Computed properties of AcLuSe3 (Cmcm)

The starting structure is a guess, made by putting other elements into another crystal's structure, and relaxing or resizing it with learned potentials.

Structure relaxed by HSE06 in our DFT code. Relaxed separately: r2SCAN (our DFT code), the machine-learned potential MACE-MPA-0 and r2SCAN+rVV10 (our DFT code).

Computing times, on virtual CPUs of a shared AMD EPYC server
Method | k-points | One run
HSE06 (our DFT code) | 4×4×2 | 68 s on 4 CPUs
r2SCAN (our DFT code) | 7×7×3 | 1.8 min on 2 CPUs
r2SCAN+rVV10 (our DFT code) | 7×7×3 | 42 s on 2 CPUs
OFR2 (VASP) | 7×7×3 | not given
HISS (our DFT code) | 4×4×2 | 77 s on 4 CPUs
MACE-MPA-0 | n/a | under 1 s on 1 CPU
One run is the wall time to compute the 10-atom cell from scratch, at fixed geometry with those k-points, plus any analysis of its bands, orbitals and charges, which differs between methods. Semilocal runs correct the energies, forces and stresses of HSE06 (our DFT code) and HISS (our DFT code) for a coarse k-mesh, and a single run's time leaves them out.

Spin-orbit coupling is left out of the properties listed below, though the crystal holds Ac. The HSE06 k-mesh is coarse, which can put its gap about 0.05 eV off.

data_AcLuSe3
_symmetry_space_group_name_H-M 'Cmcm'
_symmetry_Int_Tables_number 63
_cell_length_a 4.159
_cell_length_b 13.295
_cell_length_c 10.132
_cell_angle_alpha 90
_cell_angle_beta 90
_cell_angle_gamma 90
loop_
_atom_site_label
_atom_site_fract_x
_atom_site_fract_y
_atom_site_fract_z
Se1 0 0.0771 0.25
Se2 0 0.36 0.0569
Lu1 0 0 0
Ac1 0 0.7464 0.25

Ac has 8 Se at 3.06 to 3.42 Å; Lu has 6 Se at 2.73 to 2.85 Å.

Property | HSE06 | r2SCAN | MACE-MPA-0 | r2SCAN+rVV10
Band gap (eV) | 1.37 | 1.00 | n/a | 0.92
Formation energy (eV/atom) | −2.209 | −2.267 | −1.981 | −2.278
Volume per atom (Å³) | 28.01 | 28.02 | 28.22 | 27.59
Bulk modulus (GPa) | n/a | n/a | 56 | n/a
Harmonic-mean electron mass (m_e) | n/a | 0.477 | n/a | 0.467
Harmonic-mean hole mass (m_e) | n/a | 0.44 | n/a | 0.43
Shear modulus (GPa) | n/a | n/a | 29 | n/a

In HSE06 the gap is indirect. PBEsol in our DFT code disagrees on the band gap, giving 0.43 eV. All-electron LDA in the program FLEUR disagrees on the band gap, giving 0.52 eV.

At 0 K, HSE06 finds no imaginary vibration at the zone centre.